Relaxed point defects in Y3CaInZnSe8 (Pmn21)

Each is one defect in a periodic cell, named by the atoms that it adds and removes. Nearby atoms may have rearranged, and its site needn't be the most stable one. Unless it was free, the lattice is the bulk crystal's, which may come from another functional.

Zn in place of one Se atom (Ca4In4Se31Y12Zn5, charge -2), loosely relaxed in r2SCAN+rVV10:
56
Lattice="-8.2477 0 6.6945 -8.2477 0 -6.6945 0 -14.2464 0" pbc="T T T"
Ca -8.27 -14.032 -6.612
Zn -8.25 -9.333 -6.06
Se -8.258 -11.596 -5.044
Se -6.289 -8.274 -4.952
Se -10.207 -8.248 -4.976
Se -8.306 -4.859 -4.995
Se -10.054 -1.237 -4.86
In -7.545 -2.221 -4.034
Y -10.285 -10.588 -3.376
Ca -4.141 -0.312 -3.36
Y -6.262 -10.616 -3.337
Y -8.234 -6.926 -3.224
Zn -12.427 -4.975 -2.681
Zn -4.047 -4.856 -2.618
Se -10.301 -12.961 -1.844
Se -6.21 -13.044 -1.821
Se -4.14 -9.571 -1.661
Se -12.399 -9.544 -1.683
Se -8.27 -9.395 -1.741
Se -12.481 -2.721 -1.71
Se -14.36 -6.071 -1.568
Se -10.452 -6.045 -1.606
Se -6.049 -5.971 -1.611
Se -4.06 -2.621 -1.618
Se -2.108 -5.965 -1.547
Se -8.271 -2.425 -1.441
In -12.303 -11.96 -0.597
In -4.174 -12.009 -0.607
Ca -8.298 -14.126 -0.009
Y -10.353 -3.581 -0.046
Y -12.368 -7.282 0.108
Y -4.108 -7.229 0.053
Y -14.435 -3.743 0.135
Y -6.199 -3.523 0.091
Y -2.038 -3.502 0.214
Zn -13.406 -0.847 0.338
Zn -8.245 -9.39 0.692
Se -10.814 -1.045 1.091
Se -6.172 -1.165 1.508
Se -12.32 -4.894 1.637
Se -4.153 -4.888 1.606
Se -8.274 -11.663 1.677
Se -10.218 -8.281 1.744
Se -6.288 -8.262 1.727
Se -8.306 -4.594 1.708
Se -12.403 -11.878 1.942
Se -4.148 -11.904 1.918
In -8.583 -1.911 2.912
Y -6.263 -10.623 3.337
Ca -4.098 -0.328 3.288
Y -10.274 -10.644 3.365
Y -8.275 -6.844 3.366
Se -10.357 -13.06 4.931
Se -6.128 -13.017 4.943
Se -8.266 -9.349 4.897
Se -8.133 -2.353 5.612

Zn in place of one Se atom (Ca4In4Se31Y12Zn5, charge -4), relaxed in r2SCAN+rVV10:
56
Lattice="-8.2477 0 6.6945 -8.2477 0 -6.6945 0 -14.2464 0" pbc="T T T"
Zn -8.252 -9.373 -6.018
Se -8.237 -11.626 -5.051
Se -8.324 -4.822 -5.082
Se -10.148 -1.267 -5.067
Se -10.242 -8.293 -4.937
Se -6.303 -8.245 -4.941
In -7.701 -2.189 -4.044
Y -10.296 -10.669 -3.259
Y -6.232 -10.623 -3.322
Y -8.267 -6.923 -3.285
Ca -4.076 -0.182 -3.242
Zn -12.383 -4.948 -2.705
Zn -4.155 -4.876 -2.682
Se -10.121 -13.111 -2.036
Se -8.263 -9.354 -1.754
Se -6.215 -13.014 -1.746
Se -12.384 -2.691 -1.72
Se -4.197 -2.641 -1.678
Se -4.163 -9.491 -1.619
Se -10.456 -6.059 -1.614
Se -14.331 -6.032 -1.606
Se -6.115 -5.99 -1.592
Se -2.205 -5.991 -1.607
Se -12.401 -9.864 -1.461
Se -8.33 -2.495 -1.451
In -4.147 -11.947 -0.579
In -12.341 -12.708 -0.448
Ca -8.329 -14.149 -0.05
Y -12.396 -7.422 0.003
Y -14.456 -3.633 0.042
Y -2.065 -3.523 0.024
Ca -16.333 -14.154 0.065
Y -4.14 -7.237 0.098
Y -10.347 -3.644 0.086
Y -6.277 -3.565 0.125
Zn -13.119 -0.946 0.375
Zn -8.281 -9.363 0.681
Se -10.649 -1.218 1.379
Se -6.123 -1.162 1.436
Se -8.298 -11.611 1.649
Se -12.429 -4.963 1.573
Se -4.131 -4.847 1.575
Se -6.31 -8.246 1.738
Se -10.232 -8.233 1.755
Se -8.308 -4.62 1.754
Se -4.155 -11.839 1.952
Se -12.351 -11.789 2.146
In -8.274 -0.501 3.199
Ca -4.083 -0.278 3.218
Y -10.276 -10.597 3.414
Y -6.256 -10.628 3.405
Y -8.281 -6.83 3.352
Se -6.395 -13.096 4.608
Se -8.26 -9.292 4.941
Se -10.285 -13.03 5.03
Se -8.197 -2.465 5.269

Zn in place of one Se atom (Ca4In4Se31Y12Zn5, charge +1, atomic moments summing to 0.6 μB), relaxed in r2SCAN+rVV10:
56
Lattice="-8.2477 0 6.6945 -8.2477 0 -6.6945 0 -14.2464 0" pbc="T T T"
Zn -8.285 -9.322 -6.047
Se -8.262 -11.579 -5.026
Se -10.247 -8.236 -4.966
Se -6.318 -8.212 -5
Se -8.3 -4.672 -5.041
Se -10.143 -1.223 -5.038
In -7.702 -2.106 -4.098
Y -10.291 -10.612 -3.357
Y -6.285 -10.556 -3.35
Ca -12.329 -0.302 -3.361
Y -8.272 -6.911 -3.312
Ca -4.04 -14.221 -3.124
Zn -12.371 -4.811 -2.725
Zn -4.12 -5.032 -2.633
Se -10.351 -13.003 -1.777
Se -8.3 -9.325 -1.789
Se -4.197 -2.622 -1.825
Se -6.214 -12.926 -1.727
Se -2.099 -12.798 -1.675
Se -12.433 -9.586 -1.713
Se -4.181 -9.429 -1.721
Se -14.298 -6.077 -1.728
Se -10.47 -6.005 -1.663
Se -6.127 -5.985 -1.594
Se -2.14 -5.944 -1.564
Se -12.491 -2.617 -1.6
Se -8.312 -2.343 -1.507
In -12.389 -11.985 -0.603
In -4.213 -11.772 -0.545
Y -14.494 -3.862 -0.099
Y -10.356 -3.645 -0.11
Ca -8.318 -14.028 0.007
Ca -0.113 -13.901 0.015
Y -12.389 -7.38 0.01
Y -6.245 -3.56 -0.027
Y -4.15 -7.233 0.121
Y -2.121 -3.506 0.062
Zn -8.244 -9.378 0.63
Se -4.185 -4.765 1.547
Se -12.378 -4.96 1.586
Se -6.271 -1.194 1.585
Se -8.334 -11.623 1.656
Se -6.312 -8.282 1.729
Se -10.211 -8.198 1.666
Se -8.3 -4.666 1.661
Se -10.489 -1.356 1.688
Se -12.428 -11.854 1.926
Se -4.17 -11.917 1.961
Zn -12.966 -2.55 2.276
In -8.281 -2.277 2.794
Y -10.314 -10.518 3.304
Y -6.317 -10.677 3.356
Y -8.288 -6.949 3.379
Se -8.292 -9.335 4.913
Se -6.172 -13.08 4.956
Se -8.215 -2.272 5.342

Zn in place of one Se atom (Ca4In4Se31Y12Zn5, charge +3, atomic moments summing to 0.6 μB), relaxed in r2SCAN+rVV10:
56
Lattice="-8.2477 0 6.6945 -8.2477 0 -6.6945 0 -14.2464 0" pbc="T T T"
Ca -8.414 -13.967 -6.53
Zn -8.288 -9.365 -6.025
Se -8.192 -4.814 -5.094
Se -8.249 -11.61 -4.982
Se -6.258 -8.298 -5.001
Se -10.267 -1.441 -4.952
Se -10.207 -8.236 -4.938
Y -10.273 -10.586 -3.38
In -9.389 -3.279 -3.377
Y -6.259 -10.622 -3.292
Y -8.153 -7.032 -3.293
Ca -4.046 -0.156 -3.095
Zn -12.435 -5.002 -2.828
Zn -4.128 -4.953 -2.667
Se -12.38 -9.411 -1.751
Se -10.279 -5.65 -1.837
Se -10.471 -13.051 -1.747
Se -6.191 -12.993 -1.737
Se -4.167 -9.488 -1.68
Se -8.299 -9.395 -1.732
Se -14.252 -6.113 -1.683
Se -4.126 -2.665 -1.736
Se -12.388 -2.597 -1.693
Se -2.089 -12.905 -1.632
Se -6.096 -6.014 -1.593
Se -2.159 -6.048 -1.636
Se -14.183 -13.22 -1.389
Se -8.246 -2.234 -1.393
In -4.206 -11.846 -0.544
In -12.305 -11.627 -0.469
Zn -12.05 -0.398 -0.508
Y -14.391 -3.881 -0.121
Y -2.059 -3.635 -0.13
Ca -8.322 -13.892 0.028
Y -6.174 -3.619 -0.018
Y -4.131 -7.296 0.103
Y -12.358 -7.318 0.181
Y -10.304 -3.565 0.153
Zn -8.171 -9.413 0.688
Se -10.669 -1.06 1.418
Se -4.096 -4.822 1.51
Se -6.334 -1.199 1.462
Se -12.393 -4.854 1.579
Se -10.171 -8.253 1.671
Se -8.279 -11.636 1.77
Se -6.254 -8.315 1.783
Se -8.236 -4.628 1.751
Se -12.37 -11.881 2.03
Se -4.167 -11.872 1.976
In -8.346 -2.127 2.859
Ca -4.261 -0.265 3.101
Y -6.275 -10.657 3.417
Y -10.277 -10.551 3.413
Y -8.278 -6.96 3.362
Se -8.235 -9.343 4.958
Se -8.075 -2.244 5.482

Zn in place of one Se atom (Ca4In4Se31Y12Zn5, charge -1, atomic moments summing to 0.6 μB), relaxed in r2SCAN+rVV10:
56
Lattice="-8.2477 0 6.6945 -8.2477 0 -6.6945 0 -14.2464 0" pbc="T T T"
Zn -8.276 -9.358 -6.036
Se -8.261 -11.615 -5.011
Se -10.225 -8.254 -4.956
Se -6.311 -8.264 -4.968
Se -8.293 -4.772 -4.995
Se -10.138 -1.226 -4.949
In -7.629 -2.108 -4.082
Y -10.285 -10.608 -3.341
Y -6.262 -10.598 -3.328
Y -8.25 -6.915 -3.264
Ca -4.179 -0.276 -3.336
Zn -12.408 -4.941 -2.693
Zn -4.093 -4.868 -2.649
Se -10.352 -12.99 -1.771
Se -6.213 -13.014 -1.787
Se -8.273 -9.364 -1.751
Se -12.41 -9.539 -1.683
Se -4.14 -9.544 -1.666
Se -12.45 -2.673 -1.67
Se -4.094 -2.621 -1.655
Se -14.359 -6.04 -1.595
Se -10.46 -6.038 -1.622
Se -6.066 -5.995 -1.618
Se -2.139 -5.95 -1.568
Se -8.281 -2.407 -1.471
In -4.176 -11.961 -0.591
In -12.37 -11.938 -0.58
Y -10.33 -3.622 -0.05
Ca -8.287 -14.105 -0.002
Ca -0.087 -13.987 0.049
Y -6.193 -3.561 -0.004
Y -12.382 -7.282 0.104
Y -4.118 -7.236 0.075
Y -14.456 -3.749 0.084
Y -2.066 -3.513 0.159
Zn -13.211 -0.853 0.407
Zn -8.243 -9.379 0.679
Se -10.471 -1.216 1.467
Se -12.35 -4.871 1.606
Se -4.162 -4.856 1.59
Se -6.205 -1.212 1.55
Se -8.279 -11.648 1.668
Se -10.22 -8.263 1.734
Se -6.298 -8.255 1.738
Se -8.266 -4.668 1.668
Se -4.149 -11.903 1.935
Se -12.408 -11.88 1.952
In -8.335 -2.19 2.844
Y -6.273 -10.627 3.341
Ca -4.097 -0.297 3.309
Y -10.28 -10.626 3.352
Y -8.29 -6.9 3.4
Se -10.384 -13.03 4.924
Se -6.164 -13.026 4.945
Se -8.274 -9.36 4.921
Se -8.153 -2.308 5.483

Zn in place of one Se atom (Ca4In4Se31Y12Zn5, charge -3, atomic moments summing to 0.6 μB), loosely relaxed in r2SCAN+rVV10:
56
Lattice="-8.2477 0 6.6945 -8.2477 0 -6.6945 0 -14.2464 0" pbc="T T T"
Ca -8.184 -14.12 -6.628
Zn -8.283 -9.384 -6.013
Se -8.289 -4.77 -5.059
Se -8.265 -11.639 -5.016
Se -6.322 -8.252 -4.962
Se -10.17 -1.275 -5.044
Se -10.248 -8.28 -4.924
In -7.686 -2.133 -4.077
Y -6.24 -10.612 -3.335
Y -8.257 -6.914 -3.279
Ca -4.092 -0.186 -3.254
Y -10.312 -10.646 -3.244
Zn -12.363 -4.947 -2.714
Zn -4.141 -4.876 -2.684
Se -10.243 -13.092 -1.932
Se -6.211 -13.007 -1.766
Se -8.262 -9.353 -1.752
Se -2.071 -13.007 -1.666
Se -12.369 -2.684 -1.699
Se -4.19 -2.636 -1.684
Se -4.154 -9.511 -1.636
Se -14.311 -6.064 -1.644
Se -10.447 -6.057 -1.611
Se -6.098 -5.996 -1.601
Se -2.191 -5.986 -1.605
Se -12.428 -9.856 -1.457
Se -8.318 -2.493 -1.486
In -4.17 -11.94 -0.562
In -12.456 -12.656 -0.454
Ca -8.314 -14.149 -0.079
Y -12.386 -7.416 0.018
Y -14.452 -3.73 -0.022
Y -2.07 -3.522 0.023
Y -4.131 -7.241 0.089
Y -10.313 -3.663 0.09
Y -6.265 -3.575 0.103
Zn -12.98 -0.976 0.391
Zn -8.273 -9.364 0.68
Se -6.137 -1.165 1.436
Se -10.549 -1.239 1.465
Se -8.286 -11.621 1.645
Se -12.422 -4.956 1.569
Se -4.124 -4.847 1.571
Se -6.305 -8.252 1.734
Se -10.233 -8.24 1.75
Se -8.28 -4.621 1.752
Se -4.159 -11.847 1.964
Se -12.352 -11.788 2.083
In -8.238 -0.539 3.193
Ca -4.101 -0.292 3.221
Y -8.291 -6.838 3.34
Y -10.265 -10.601 3.394
Y -6.264 -10.606 3.394
Se -6.416 -13.101 4.651
Se -8.268 -9.3 4.942
Se -8.184 -2.44 5.293

Zn in place of one In atom (Ca4In3Se32Y12Zn5, charge -1), relaxed in r2SCAN+rVV10:
56
Lattice="-8.2477 0 6.6945 -8.2477 0 -6.6945 0 -14.2464 0" pbc="T T T"
Ca -8.249 -14.061 -6.587
Zn -8.247 -9.365 -6.037
Se -8.25 -11.609 -5.015
Se -6.291 -8.251 -4.977
Se -10.2 -8.245 -4.974
Se -8.243 -4.662 -4.967
Se -10.216 -1.275 -5.001
Se -6.279 -1.273 -5.004
Zn -8.247 -2.321 -3.98
Y -10.255 -10.607 -3.335
Y -6.241 -10.61 -3.336
Y -8.242 -6.905 -3.295
Ca -12.34 -0.272 -3.332
Ca -4.155 -0.273 -3.332
Zn -12.417 -4.868 -2.677
Zn -4.073 -4.867 -2.677
Se -8.247 -9.338 -1.767
Se -10.34 -12.98 -1.748
Se -6.156 -12.979 -1.745
Se -12.388 -9.538 -1.69
Se -4.107 -9.538 -1.691
Se -12.423 -2.624 -1.657
Se -4.07 -2.624 -1.657
Se -14.354 -5.982 -1.576
Se -10.445 -6.006 -1.647
Se -6.046 -6.006 -1.645
Se -2.137 -5.982 -1.579
Se -8.247 -2.381 -1.552
In -12.393 -11.945 -0.586
In -4.102 -11.944 -0.586
Y -10.326 -3.585 -0.082
Y -6.166 -3.583 -0.08
Ca -8.248 -14.077 -0.023
Y -12.373 -7.267 0.078
Y -4.117 -7.269 0.077
Y -14.398 -3.578 0.123
Y -2.092 -3.581 0.123
Zn -8.247 -9.366 0.667
Se -8.249 -11.638 1.647
Se -12.312 -4.874 1.585
Se -4.18 -4.875 1.585
Se -8.245 -4.715 1.622
Se -10.278 -1.254 1.589
Se -6.218 -1.252 1.589
Se -10.201 -8.251 1.735
Se -6.29 -8.256 1.733
Se -12.38 -11.902 1.942
Se -4.114 -11.901 1.942
In -8.247 -2.332 2.772
Y -10.25 -10.642 3.34
Y -6.246 -10.645 3.34
Y -8.243 -6.931 3.441
Se -10.321 -13.015 4.941
Se -6.176 -13.015 4.943
Se -8.247 -9.372 4.92
Se -8.245 -2.363 5.299

In in place of one Se atom (Ca4In5Se31Y12Zn4, charge +1), relaxed in r2SCAN+rVV10:
56
Lattice="-8.2477 0 6.6945 -8.2477 0 -6.6945 0 -14.2464 0" pbc="T T T"
Zn -8.294 -9.358 -6.015
Se -8.259 -11.618 -4.992
Se -6.319 -8.266 -4.963
Se -8.317 -4.715 -4.978
Se -10.177 -1.277 -4.962
Se -10.24 -8.256 -4.936
In -7.675 -2.083 -4.095
Ca -12.328 -0.295 -3.364
Y -10.283 -10.629 -3.336
Y -6.276 -10.602 -3.304
Y -8.258 -6.937 -3.26
Ca -4.059 -0.224 -3.159
Zn -12.365 -4.994 -2.717
Zn -4.148 -4.915 -2.657
Se -6.198 -13.022 -1.756
Se -10.388 -13.003 -1.709
Se -2.145 -12.923 -1.711
Se -12.424 -9.49 -1.728
Se -4.165 -9.516 -1.669
Se -8.294 -9.371 -1.742
Se -14.301 -6.163 -1.687
Se -4.149 -2.648 -1.668
Se -14.392 -13.074 -1.624
Se -10.447 -6.02 -1.588
Se -6.104 -6.016 -1.588
Se -2.175 -5.958 -1.574
Se -12.521 -2.684 -1.612
Se -8.317 -2.385 -1.496
In -12.349 -11.796 -0.562
In -4.222 -11.887 -0.539
Ca -8.278 -14.078 0.02
Y -14.55 -4.003 -0.044
Y -10.344 -3.64 -0.019
Y -6.228 -3.587 -0.036
Ca -0.233 -13.939 0.071
Y -4.142 -7.27 0.112
Y -2.146 -3.555 0.131
Y -12.359 -7.337 0.151
In -13.185 -0.734 0.408
Zn -8.225 -9.43 0.675
Se -12.42 -4.856 1.59
Se -4.208 -4.847 1.591
Se -6.235 -1.241 1.625
Se -8.303 -11.673 1.702
Se -10.205 -8.27 1.718
Se -8.278 -4.703 1.702
Se -10.313 -1.282 1.67
Se -6.316 -8.289 1.757
Se -12.415 -11.909 1.972
Se -4.171 -11.929 1.982
In -8.22 -2.327 2.849
Y -10.301 -10.596 3.357
Y -6.3 -10.65 3.356
Y -8.328 -6.973 3.431
Se -8.284 -9.387 4.946
Se -8.204 -2.303 5.405

In in place of one Se atom (Ca4In5Se31Y12Zn4, charge +3), relaxed in r2SCAN+rVV10:
56
Lattice="-8.2477 0 6.6945 -8.2477 0 -6.6945 0 -14.2464 0" pbc="T T T"
Zn -8.234 -9.306 -6.039
Se -8.228 -4.729 -5.064
Se -8.221 -11.578 -5.04
Se -6.262 -8.223 -4.984
Se -10.182 -8.223 -4.946
In -8.967 -2.748 -3.645
Y -10.243 -10.621 -3.383
Y -6.229 -10.604 -3.362
Y -8.202 -7.013 -3.235
Ca -4.008 -0.195 -3.114
Zn -12.279 -4.993 -2.728
Zn -4.174 -4.945 -2.675
Se -10.373 -13.039 -1.801
Se -6.184 -13.006 -1.801
Se -12.356 -9.457 -1.753
Se -8.25 -9.409 -1.752
Se -2.132 -12.884 -1.684
Se -4.151 -9.48 -1.725
Se -14.226 -6.152 -1.736
Se -2.168 -6.015 -1.667
Se -4.171 -2.66 -1.715
Se -12.361 -2.618 -1.655
Se -14.306 -13.078 -1.58
Se -6.097 -6.017 -1.561
Se -10.331 -5.916 -1.587
Se -8.223 -2.285 -1.348
In -4.242 -11.832 -0.57
In -12.23 -11.748 -0.584
Y -14.414 -3.953 -0.189
Y -2.1 -3.641 -0.155
Ca -8.288 -13.893 0.018
Ca -0.178 -13.85 0.029
Y -6.117 -3.666 0.048
Y -12.297 -7.327 0.131
Y -4.093 -7.306 0.106
Y -10.322 -3.631 0.133
In -13.311 -0.733 0.369
Zn -8.182 -9.396 0.664
Se -6.248 -1.192 1.517
Se -12.443 -4.839 1.578
Se -4.03 -4.827 1.574
Se -2.058 -1.26 1.553
Se -10.319 -1.193 1.644
Se -8.251 -11.621 1.729
Se -10.166 -8.252 1.69
Se -6.261 -8.264 1.737
Se -8.226 -4.638 1.775
Se -12.365 -11.968 1.93
Se -4.155 -11.885 1.948
In -8.201 -2.212 2.816
Ca -4.169 -0.222 3.277
Y -10.275 -10.575 3.352
Y -6.247 -10.599 3.361
Y -8.269 -6.994 3.382
Se -8.248 -9.361 4.932
Se -8.115 -2.229 5.383

In in place of one Se atom (Ca4In5Se31Y12Zn4, charge +5), loosely relaxed in r2SCAN+rVV10:
56
Lattice="-8.2477 0 6.6945 -8.2477 0 -6.6945 0 -14.2464 0" pbc="T T T"
Zn -8.246 -9.366 -5.997
Se -8.308 -4.746 -5.055
Se -8.246 -11.616 -4.966
Se -6.284 -8.271 -4.957
Se -10.21 -8.224 -4.966
In -9.132 -2.837 -3.58
Y -10.268 -10.553 -3.419
Y -6.248 -10.622 -3.3
Y -8.215 -7.039 -3.253
Ca -4.04 -0.172 -2.989
Zn -12.314 -5.347 -2.833
Zn -4.214 -4.953 -2.682
Se -12.376 -9.365 -1.784
Se -10.429 -13.038 -1.662
Se -6.181 -12.991 -1.714
Se -4.163 -9.493 -1.686
Se -8.308 -9.432 -1.742
Se -14.303 -6.132 -1.695
Se -4.254 -2.682 -1.715
Se -12.399 -2.645 -1.669
Se -2.108 -12.895 -1.602
Se -6.128 -6.066 -1.601
Se -10.368 -5.978 -1.589
Se -2.22 -6.006 -1.649
Se -8.358 -2.264 -1.303
Se -14.089 -13.369 -1.191
In -4.214 -11.82 -0.508
In -12.323 -11.508 -0.467
In -11.967 -0.451 -0.273
Y -14.498 -3.923 -0.16
Y -2.188 -3.645 -0.131
Y -6.222 -3.736 -0.049
Ca -8.243 -13.858 0.086
Ca -0.167 -13.898 0.134
Y -4.126 -7.307 0.088
Y -10.391 -3.74 0.133
Y -12.365 -7.311 0.206
Zn -8.274 -9.379 0.662
Se -6.309 -1.257 1.472
Se -12.537 -4.816 1.588
Se -4.143 -4.823 1.567
Se -2.106 -1.278 1.578
Se -10.239 -8.279 1.733
Se -6.361 -8.155 1.69
Se -10.463 -1.244 1.692
Se -8.246 -11.598 1.77
Se -8.299 -4.7 1.758
Se -12.346 -11.976 2.009
Se -4.191 -11.878 2.024
In -8.068 -2.384 2.869
Ca -4.27 -0.247 3.154
Y -6.255 -10.407 3.251
Y -10.264 -10.591 3.432
Y -8.364 -7.01 3.447
Se -8.213 -9.388 4.981
Se -8.221 -2.228 5.384

In in place of one Se atom (Ca4In5Se31Y12Zn4, charge -1), loosely relaxed in r2SCAN+rVV10:
56
Lattice="-8.2477 0 6.6945 -8.2477 0 -6.6945 0 -14.2464 0" pbc="T T T"
Zn -8.257 -9.325 -6
Se -10.161 -1.267 -5.072
Se -8.253 -11.572 -5.033
Se -8.267 -4.685 -5.023
Se -10.23 -8.219 -4.939
Se -6.301 -8.207 -4.944
In -7.663 -2 -4.012
Y -10.287 -10.589 -3.295
Y -6.266 -10.582 -3.315
Y -8.247 -6.892 -3.296
Ca -4.101 -0.122 -3.207
Zn -12.364 -4.991 -2.723
Zn -4.14 -4.876 -2.675
Se -10.068 -13.056 -2.065
Se -6.205 -12.975 -1.711
Se -2.135 -12.906 -1.694
Se -8.275 -9.301 -1.74
Se -12.39 -2.673 -1.734
Se -4.138 -2.607 -1.688
Se -4.173 -9.443 -1.648
Se -14.312 -6.052 -1.62
Se -10.449 -6.037 -1.605
Se -6.098 -5.984 -1.596
Se -2.185 -5.954 -1.592
Se -12.402 -9.833 -1.476
Se -8.339 -2.411 -1.416
In -4.199 -11.831 -0.561
In -12.157 -12.445 -0.523
Ca -8.305 -14.043 0.004
Ca -0.14 -13.933 0.001
Y -14.448 -3.756 0.004
Y -10.351 -3.652 -0.002
Y -6.213 -3.562 -0.044
Y -12.37 -7.413 0.067
Y -4.148 -7.247 0.13
Y -2.109 -3.563 0.102
In -13.273 -0.71 0.176
Zn -8.217 -9.373 0.688
Se -12.396 -4.899 1.575
Se -4.188 -4.82 1.581
Se -10.349 -1.248 1.64
Se -6.237 -1.22 1.574
Se -8.308 -11.614 1.684
Se -10.189 -8.196 1.733
Se -8.26 -4.693 1.7
Se -6.28 -8.283 1.807
Se -4.157 -11.85 1.955
Se -12.403 -11.764 2.097
In -8.243 -2.279 2.794
Ca -4.026 -0.25 3.23
Y -10.314 -10.552 3.368
Y -8.281 -6.951 3.445
Y -6.281 -10.714 3.451
Se -6.33 -13.21 4.744
Se -8.272 -9.344 4.965
Se -8.225 -2.328 5.333

In in place of one Se atom (Ca4In5Se31Y12Zn4, charge -3), loosely relaxed in r2SCAN+rVV10:
56
Lattice="-8.2477 0 6.6945 -8.2477 0 -6.6945 0 -14.2464 0" pbc="T T T"
Ca -8.252 -14.126 -6.623
Zn -8.246 -9.368 -6.042
Se -8.222 -11.623 -5.075
Se -8.315 -4.827 -5.067
Se -10.22 -8.279 -4.954
Se -6.296 -8.259 -4.95
Se -10.17 -1.314 -5.026
In -7.682 -2.194 -4.04
Y -10.264 -10.65 -3.317
Y -6.227 -10.639 -3.341
Y -8.243 -6.933 -3.268
Ca -3.99 -0.185 -3.112
Zn -12.371 -5.011 -2.718
Zn -4.148 -4.888 -2.67
Se -10.084 -13.093 -2.073
Se -6.21 -13.022 -1.751
Se -8.253 -9.372 -1.759
Se -12.388 -2.717 -1.729
Se -4.195 -2.66 -1.655
Se -2.055 -12.942 -1.605
Se -4.175 -9.481 -1.647
Se -14.319 -6.094 -1.627
Se -10.448 -6.066 -1.603
Se -6.112 -5.991 -1.582
Se -2.199 -6.002 -1.607
Se -12.382 -9.826 -1.506
Se -8.338 -2.498 -1.444
In -4.201 -11.897 -0.565
In -12.222 -12.453 -0.547
Ca -8.325 -14.158 -0.049
Y -12.376 -7.412 0.045
Y -14.484 -3.764 -0.011
Y -2.066 -3.547 0.035
Y -4.139 -7.242 0.1
Y -10.331 -3.666 0.095
Y -6.284 -3.568 0.136
In -13.144 -0.781 0.288
Zn -8.253 -9.385 0.671
Se -10.63 -1.242 1.438
Se -6.122 -1.156 1.441
Se -12.439 -4.955 1.58
Se -4.137 -4.855 1.582
Se -8.308 -11.634 1.653
Se -10.224 -8.252 1.733
Se -6.302 -8.267 1.739
Se -8.309 -4.613 1.777
Se -4.16 -11.84 1.958
Se -12.345 -11.851 2.138
In -8.236 -0.498 3.211
Ca -4.086 -0.272 3.214
Y -8.292 -6.848 3.334
Y -10.288 -10.588 3.402
Y -6.28 -10.648 3.395
Se -6.388 -13.1 4.671
Se -8.265 -9.3 4.923
Se -8.187 -2.448 5.31

In in place of one Se atom (Ca4In5Se31Y12Zn4, charge +2, atomic moments summing to 0.6 μB), relaxed in r2SCAN+rVV10:
56
Lattice="-8.2477 0 6.6945 -8.2477 0 -6.6945 0 -14.2464 0" pbc="T T T"
Zn -8.265 -9.31 -6.033
Se -8.24 -11.578 -5.028
Se -6.288 -8.237 -4.971
Se -8.302 -4.716 -5.034
Se -10.192 -1.254 -5.05
Se -10.207 -8.211 -4.946
In -7.991 -2.255 -4.024
Y -10.262 -10.601 -3.366
Ca -12.324 -0.273 -3.37
Y -6.249 -10.602 -3.342
Y -8.221 -6.958 -3.241
Ca -3.966 -0.18 -3.106
Zn -12.31 -4.984 -2.743
Zn -4.147 -4.926 -2.691
Se -10.316 -13.004 -1.781
Se -6.16 -13.006 -1.777
Se -8.262 -9.379 -1.754
Se -14.244 -6.189 -1.753
Se -2.111 -12.846 -1.68
Se -12.389 -9.5 -1.718
Se -4.156 -9.474 -1.708
Se -4.173 -2.644 -1.714
Se -14.293 -13.126 -1.566
Se -10.406 -5.984 -1.597
Se -6.094 -5.991 -1.584
Se -2.161 -5.96 -1.626
Se -12.501 -2.642 -1.613
Se -8.302 -2.338 -1.464
In -12.231 -11.811 -0.569
In -4.221 -11.822 -0.545
Y -14.528 -4.037 -0.154
Ca -8.247 -13.999 0.008
Ca -0.194 -13.882 0.038
Y -10.362 -3.639 0.005
Y -6.199 -3.584 -0.01
Y -2.148 -3.573 -0.003
Y -12.327 -7.339 0.136
Y -4.121 -7.264 0.102
In -13.337 -0.82 0.464
Zn -8.183 -9.434 0.662
Se -12.451 -4.84 1.558
Se -4.152 -4.812 1.57
Se -10.333 -1.232 1.609
Se -6.241 -1.21 1.609
Se -8.27 -11.659 1.722
Se -10.171 -8.257 1.685
Se -6.276 -8.299 1.746
Se -8.282 -4.664 1.702
Se -12.381 -11.951 1.953
Se -4.158 -11.914 1.975
In -8.236 -2.277 2.818
Y -10.285 -10.566 3.341
Y -6.267 -10.64 3.378
Y -8.292 -6.978 3.385
Se -8.264 -9.361 4.932
Se -8.182 -2.27 5.376

In in place of one Se atom (Ca4In5Se31Y12Zn4, charge +4, atomic moments summing to 0.6 μB), loosely relaxed in r2SCAN+rVV10:
56
Lattice="-8.2477 0 6.6945 -8.2477 0 -6.6945 0 -14.2464 0" pbc="T T T"
Zn -8.266 -9.371 -5.998
Se -8.264 -11.631 -4.958
Se -6.289 -8.28 -4.963
Se -8.255 -4.741 -5.043
Se -10.213 -8.262 -4.922
In -9.073 -2.802 -3.6
Y -10.288 -10.615 -3.367
Y -6.27 -10.623 -3.292
Y -8.221 -7.035 -3.236
Ca -4.061 -0.226 -3.097
Zn -12.316 -5.137 -2.758
Zn -4.181 -4.966 -2.663
Se -6.199 -13.029 -1.758
Se -12.4 -9.326 -1.833
Se -2.153 -12.932 -1.68
Se -4.175 -9.508 -1.688
Se -8.313 -9.433 -1.728
Se -14.283 -6.116 -1.686
Se -4.202 -2.687 -1.704
Se -12.363 -2.631 -1.663
Se -10.581 -13.092 -1.566
Se -6.108 -6.065 -1.573
Se -2.194 -6.041 -1.635
Se -10.363 -5.945 -1.577
Se -14.313 -13.049 -1.54
Se -8.282 -2.293 -1.32
In -4.234 -11.861 -0.547
In -12.434 -11.474 -0.518
Y -14.432 -3.906 -0.153
Y -2.129 -3.659 -0.137
Ca -0.156 -13.858 0.038
Y -6.16 -3.722 0.008
In -12.34 -0.392 -0.033
Ca -8.276 -13.91 0.065
Y -4.123 -7.333 0.125
Y -12.345 -7.306 0.186
Y -10.338 -3.692 0.155
Zn -8.218 -9.388 0.682
Se -6.268 -1.25 1.489
Se -12.478 -4.825 1.6
Se -4.076 -4.843 1.577
Se -2.068 -1.264 1.564
Se -8.299 -11.624 1.735
Se -10.209 -8.278 1.72
Se -10.307 -1.261 1.736
Se -6.301 -8.261 1.758
Se -8.242 -4.701 1.777
Se -12.405 -11.96 1.957
Se -4.17 -11.894 1.974
In -8.116 -2.324 2.865
Ca -4.236 -0.242 3.193
Y -6.291 -10.608 3.339
Y -10.296 -10.593 3.401
Y -8.308 -7.03 3.429
Se -8.257 -9.404 4.975
Se -8.15 -2.234 5.41
